Relaxed crystal structures

Ti4N3 (C2/m), relaxed in r2SCAN:
{"group": "C2/m", "cell": {"a": 9.904, "b": 3, "c": 5.159, "beta": 101.05}, "sites": [["Ti", "4i", 0.3737, 0, 0.1173], ["Ti", "4i", 0.133, 0, 0.3666], ["N", "2a", 0, 0, 0], ["N", "4i", 0.2484, 0, 0.75]]}
